Relaxed crystal structures

SnIr2O7 (P42/mmc), relaxed in r2SCAN+rVV10:
{"group": "P4_2/mmc", "cell": {"a": 3.829, "c": 17.788}, "sites": [["Sn", "2e", 0, 0, 0.25], ["Ir", "4i", 0, 0.5, 0.1054], ["O", "2c", 0, 0.5, 0], ["O", "4g", 0, 0, 0.1309], ["O", "4h", 0.5, 0.5, 0.108], ["O", "4i", 0, 0.5, 0.2179]]}

SnIr2O7 (C2/c), relaxed in r2SCAN+rVV10:
{"group": "C2/c", "cell": {"a": 17.45, "b": 4.689, "c": 5.382, "beta": 94.32}, "sites": [["Sn", "4c", 0.25, 0.25, 0], ["Ir", "8f", 0.4037, 0.2603, 0.7144], ["O", "8f", 0.2947, 0.5871, 0.1947], ["O", "8f", 0.3602, 0.0629, 1.0028], ["O", "8f", 0.4373, 0.5592, 0.9269], ["O", "4e", 0.5, 0.0632, 0.75]]}

Ir2O5 (C2/c), relaxed in r2SCAN+rVV10:
{"group": "C2/c", "cell": {"a": 12.133, "b": 4.681, "c": 5.233, "beta": 99.71}, "sites": [["Ir", "8f", 0.1408, 0.2608, 0.7902], ["O", "8f", 0.0902, 0.5717, 0.9627], ["O", "8f", 0.2022, 0.0778, 0.1284], ["O", "4e", 0, 0.0678, 0.75]]}

SnIr2O7 (P21/c), relaxed in r2SCAN+rVV10:
{"group": "P2_1/c", "cell": {"a": 9.697, "b": 4.575, "c": 10.389, "beta": 98.67}, "sites": [["Ir", "4e", 0.1305, -0.0106, 0.2743], ["Ir", "4e", 0.2703, -0.0046, 0.5637], ["Sn", "4e", 0.4262, 0.0102, 0.8554], ["O", "4e", 0.1351, 0.308, 0.938], ["O", "4e", 0.2684, 0.2876, 0.2301], ["O", "4e", 0.4124, 0.2939, 0.5274], ["O", "4e", 0.5671, 0.3168, 0.818], ["O", "4e", 0.7106, 0.3084, 0.1052], ["O", "4e", 0.8453, 0.283, 0.3842], ["O", "4e", 0.9899, 0.2897, 0.6721]]}

SnIr2O7 (Cmc21), relaxed in r2SCAN+rVV10:
{"group": "Cmc2_1", "cell": {"a": 3.139, "b": 31.855, "c": 4.585}, "sites": [["Sn", "4a", 0, 0.7885, 0.5], ["Ir", "4a", 0, 0.3626, 0.0026], ["Ir", "4a", 0, 0.9338, 0.4913], ["O", "4a", 0, 0.2593, 0.3001], ["O", "4a", 0, 0.318, 0.6976], ["O", "4a", 0, 0.8344, 0.1837], ["O", "4a", 0, 0.8892, 0.8125], ["O", "4a", 0, 0.4029, 0.3204], ["O", "4a", 0, 0.4554, 0.6962], ["O", "4a", 0, 0.9708, 0.212]]}

SnIr2O7 (Immm), relaxed in r2SCAN+rVV10:
{"group": "Immm", "cell": {"a": 3.14, "b": 6.466, "c": 23.834}, "sites": [["Sn", "2a", 0, 0, 0], ["Sn", "2c", 0.5, 0.5, 0], ["Ir", "4j", 0, 0.5, 0.1389], ["Ir", "4j", 0.5, 0, 0.1412], ["O", "4g", 0, 0.3065, 0], ["O", "4j", 0.5, 0, 0.0553], ["O", "4i", 0.5, 0.5, 0.0869], ["O", "8l", 0, 0.1933, 0.1364], ["O", "4i", 0.5, 0.5, 0.187], ["O", "4j", 0.5, 0, 0.2151]]}

SnIr2O7 (Pm), relaxed in r2SCAN+rVV10:
{"group": "Pm", "cell": {"a": 4.575, "b": 3.162, "c": 63.543, "beta": 91.58}, "sites": [["Sn", "1b", 0.5, 0.5, 0.5186], ["Sn", "1a", 0.0148, 0, 0.5571], ["Sn", "1b", 0.5293, 0.5, 0.5956], ["Sn", "1a", 0.0455, 0, 0.6341], ["Sn", "1a", -0.0147, 0, 0.4801], ["Sn", "1b", 0.4707, 0.5, 0.4415], ["Sn", "1a", -0.0442, 0, 0.403], ["Sn", "1b", 0.4426, 0.5, 0.3645], ["Ir", "1b", 0.5578, 0.5, 0.6713], ["Ir", "1a", 0.0714, 0, 0.7055], ["Ir", "1b", 0.5846, 0.5, 0.7401], ["Ir", "1a", 0.0978, 0, 0.7745], ["Ir", "1b", 0.6105, 0.5, 0.809], ["Ir", "1a", 0.1239, 0, 0.8435], ["Ir", "1b", 0.6357, 0.5, 0.8779], ["Ir", "1a", 0.1589, 0, 0.9138], ["Ir", "1a", -0.0734, 0, 0.3274], ["Ir", "1b", 0.4143, 0.5, 0.2932], ["Ir", "1a", -0.0987, 0, 0.2586], ["Ir", "1b", 0.3881, 0.5, 0.2241], ["Ir", "1a", -0.1253, 0, 0.1896], ["Ir", "1b", 0.362, 0.5, 0.1551], ["Ir", "1a", -0.1522, 0, 0.1207], ["Ir", "1b", 0.3435, 0.5, 0.0848], ["O", "1a", 0.287, 0, 0.5045], ["O", "1a", 0.713, 0, 0.5327], ["O", "1b", 0.2169, 0.5, 0.543], ["O", "1b", 0.8129, 0.5, 0.5713], ["O", "1a", 0.3168, 0, 0.5815], ["O", "1a", 0.7405, 0, 0.6099], ["O", "1b", 0.2436, 0.5, 0.6199], ["O", "1b", 0.8498, 0.5, 0.6487], ["O", "1a", 0.3672, 0, 0.6575], ["O", "1a", 0.7525, 0, 0.6845], ["O", "1b", 0.255, 0.5, 0.6922], ["O", "1b", 0.8894, 0.5, 0.719], ["O", "1a", 0.392, 0, 0.7266], ["O", "1a", 0.7776, 0, 0.7535], ["O", "1b", 0.2798, 0.5, 0.761], ["O", "1b", 0.9159, 0.5, 0.7881], ["O", "1a", 0.4183, 0, 0.7955], ["O", "1a", 0.8028, 0, 0.8225], ["O", "1b", 0.3049, 0.5, 0.83], ["O", "1b", 0.9419, 0.5, 0.857], ["O", "1a", 0.4446, 0, 0.8644], ["O", "1a", 0.8297, 0, 0.8913], ["O", "1b", 0.3236, 0.5, 0.8984], ["O", "1b", 0.9575, 0.5, 0.9245], ["O", "1a", 0.4435, 0, 0.9326], ["O", "1b", 0.7831, 0.5, 0.4942], ["O", "1b", 0.1875, 0.5, 0.466], ["O", "1a", 0.6835, 0, 0.4557], ["O", "1a", 0.258, 0, 0.4274], ["O", "1b", 0.7541, 0.5, 0.4172], ["O", "1b", 0.1561, 0.5, 0.3888], ["O", "1a", 0.6515, 0, 0.3788], ["O", "1a", 0.2357, 0, 0.35], ["O", "1b", 0.7464, 0.5, 0.3412], ["O", "1b", 0.1116, 0.5, 0.3142], ["O", "1a", 0.6083, 0, 0.3065], ["O", "1a", 0.2218, 0, 0.2797], ["O", "1b", 0.7189, 0.5, 0.2721], ["O", "1b", 0.0841, 0.5, 0.2451], ["O", "1a", 0.5808, 0, 0.2376], ["O", "1a", 0.1958, 0, 0.2106], ["O", "1b", 0.6926, 0.5, 0.2031], ["O", "1b", 0.0567, 0.5, 0.1761], ["O", "1a", 0.5534, 0, 0.1687], ["O", "1a", 0.1696, 0, 0.1417], ["O", "1b", 0.6669, 0.5, 0.1343], ["O", "1b", 0.0316, 0.5, 0.1074], ["O", "1a", 0.5198, 0, 0.1002], ["O", "1a", 0.1349, 0, 0.0741], ["O", "1b", 0.614, 0.5, 0.0661], ["O", "1a", 0.9643, 0, 0.964], ["O", "1a", 0.745, 0, 0.974], ["O", "1b", 0.2502, 0.5, 0.9933], ["O", "1b", 1.036, 0.5, 0.0039], ["O", "1a", 0.5404, 0, 0.0236], ["O", "1a", 0.32, 0, 0.0335]]}

SnIr2O7 (P21/c), relaxed in r2SCAN+rVV10:
{"group": "P2_1/c", "cell": {"a": 17.416, "b": 4.694, "c": 5.378, "beta": 94.26}, "sites": [["Ir", "4e", 0.0746, 0.0126, 0.854], ["Ir", "4e", 0.2676, 0.0108, 0.926], ["Sn", "4e", 0.4213, -0.0034, 0.6381], ["O", "4e", 0.0333, 0.8229, 0.1512], ["O", "4e", 0.1085, 0.3159, 0.0617], ["O", "4e", 0.1712, 0.8157, 0.8906], ["O", "4e", 0.234, 0.309, 0.7137], ["O", "4e", 0.3112, 0.8116, 0.6382], ["O", "4e", 0.3769, 0.335, 0.444], ["O", "4e", 0.4684, 0.67, 0.8385]]}

SnIr2O7 (C2221), relaxed in r2SCAN+rVV10:
{"group": "C222_1", "cell": {"a": 20.835, "b": 4.694, "c": 4.475}, "sites": [["Ir", "4a", 0.0624, 0.5, 0], ["Ir", "4a", 0.1313, 0, 0.5], ["Sn", "4a", 0.2129, 0.5, 0], ["O", "4b", 0, 0.3185, 0.25], ["O", "8c", 0.0676, 0.8094, 0.2678], ["O", "8c", 0.1361, 0.3245, 0.2221], ["O", "8c", 0.2084, 0.8305, 0.2891]]}

SnIr2O7 (P21/c), relaxed in r2SCAN+rVV10:
{"group": "P2_1/c", "cell": {"a": 17.873, "b": 4.598, "c": 5.497, "beta": 92.69}, "sites": [["Sn", "4e", 0.0767, -0.0012, 0.857], ["Ir", "4e", 0.2255, -0.0001, 0.5534], ["Ir", "4e", 0.3723, 0.0059, 0.2555], ["O", "4e", 0.0294, 0.6827, 0.6484], ["O", "4e", 0.1232, 0.3194, 0.0636], ["O", "4e", 0.1819, 0.6987, 0.3384], ["O", "4e", 0.2677, 0.3064, 0.7628], ["O", "4e", 0.325, 0.6955, 0.0311], ["O", "4e", 0.4063, 0.3015, 0.4717], ["O", "4e", 0.4548, 0.7935, 0.278]]}

SnIr2O7 (C2/c), relaxed in HSE06+D3:
{"group": "C2/c", "cell": {"a": 17.306, "b": 4.671, "c": 5.357, "beta": 94.62}, "sites": [["Sn", "4c", 0.25, 0.25, 0], ["Ir", "8f", 0.4037, 0.2598, 0.7173], ["O", "8f", 0.2953, 0.5855, 0.1976], ["O", "8f", 0.3599, 0.0588, 0.0019], ["O", "8f", 0.4388, 0.5543, 0.931], ["O", "4e", 0.5, 0.0614, 0.75]]}

SnIr2O7 (P21/c), relaxed in HSE06+D3:
{"group": "P2_1/c", "cell": {"a": 9.647, "b": 4.556, "c": 10.354, "beta": 98.25}, "sites": [["Ir", "4e", 0.1316, -0.0107, 0.2803], ["Ir", "4e", 0.2714, -0.0045, 0.5658], ["Sn", "4e", 0.4262, 0.011, 0.856], ["O", "4e", 0.1363, 0.3053, 0.9402], ["O", "4e", 0.2695, 0.2856, 0.2319], ["O", "4e", 0.4125, 0.2952, 0.5284], ["O", "4e", 0.5664, 0.3192, 0.8174], ["O", "4e", 0.71, 0.309, 0.1028], ["O", "4e", 0.8437, 0.2796, 0.3835], ["O", "4e", 0.9915, 0.2859, 0.6743]]}

SnIr2O7 (P21/c), relaxed in r2SCAN+rVV10:
{"group": "P2_1/c", "cell": {"a": 34.801, "b": 4.696, "c": 5.376, "beta": 94.21}, "sites": [["Sn", "4e", 0.0392, 0.0012, 0.3592], ["Sn", "4e", 0.1178, 0.5025, 0.5803], ["Ir", "4e", 0.1947, 0.0107, 0.7921], ["Ir", "4e", 0.2913, 0.0126, 0.864], ["Ir", "4e", 0.3659, 0.5126, 0.0717], ["Ir", "4e", 0.4627, 0.5126, 0.146], ["O", "4e", 0.0159, 0.6747, 0.158], ["O", "4e", 0.0626, 0.1728, 0.0596], ["O", "4e", 0.0943, 0.672, 0.879], ["O", "4e", 0.14, 0.1651, 0.7743], ["O", "4e", 0.1729, 0.6881, 0.5802], ["O", "4e", 0.2115, 0.1909, 0.5042], ["O", "4e", 0.243, 0.684, 0.3273], ["O", "4e", 0.2743, 0.184, 0.1566], ["O", "4e", 0.312, 0.6769, 0.0665], ["O", "4e", 0.3453, 0.1771, 0.8689], ["O", "4e", 0.3829, 0.6839, 0.7789], ["O", "4e", 0.4143, 0.1815, 0.6087], ["O", "4e", 0.4457, 0.6838, 0.4388], ["O", "4e", 0.4834, 0.177, 0.3488]]}
